Crystal record: Sr6AgPt (P3)

This crystal was derived from Sr3Pt (R-3c; itself a constructed crystal) by replacing 50% of the Pt by Ag in an ordered pattern, then rearranging the Ag and Pt atoms into a pattern of space group P3.

The geometry is from r2SCAN (VASP, 450 eV cutoff) under symmetry constraints. Values from PBEsol (VASP) and the machine-learned potential PET-OMat-S follow a separate relaxation.

Computing times, on virtual CPUs of a shared AMD EPYC server
Method | k-points | One run
r2SCAN (VASP) | 5×5×2 | not given
r2SCAN (GPAW) | 5×5×2 | 96 min on 8 CPUs
PBEsol (VASP) | 5×5×2 | not given
v2-sregTM (VASP) | 5×5×2 | not given
PET-OMat-S | n/a | under 1 s on 1 CPU
One run is the wall time to compute the 24-atom cell from scratch, at fixed geometry with those k-points, plus any analysis of its bands, orbitals and charges, which differs between methods.

The density of states is a broadened average over interpolated bands, and can be 20% or more from the value at the Fermi level itself. The k-mesh alone can make changes of about 3% in the density of states, so its trend here is hardly resolved.

The crystal is trigonal, P3 (No. 143), with a = 7.585 Å, c = 21.794 Å. Its sites are Sr 3d (0.0123, 0.6660, 0.4129), 3d (0.3333, 0.3333, 0.0798), 3d (0.6527, 0.0001, 0.7465), 3d (0.3476, 0.0148, 0.5851), 3d (0.0149, 0.3455, 0.2515), 3d (0.0144, 0.3494, 0.9082); Ag 1a (0, 0, 0.4990), 1c (2/3, 1/3, 0.1671), 1a (0, 0, 0.9926); Pt 1b (1/3, 2/3, 0.8269), 1c (2/3, 1/3, 0.6661), 1b (1/3, 2/3, 0.3324).

Method | Formation energy (eV/atom) | Volume per atom (Å³) | Bulk modulus (GPa) | Density of states within 0.4 eV of E_F (states/eV per atom)
r2SCAN | −0.346 | 45.24 | n/a | 0.75
PBEsol | −0.291 | 42.85 | n/a | 0.76
PET-OMat-S | −0.340 | 45.13 | 17 | n/a

It has no band gap in r2SCAN.

At 0 K, PET-OMat-S finds no imaginary vibration at the zone centre. In r2SCAN another ordering, of space group R-3, lies 4 meV/atom lower.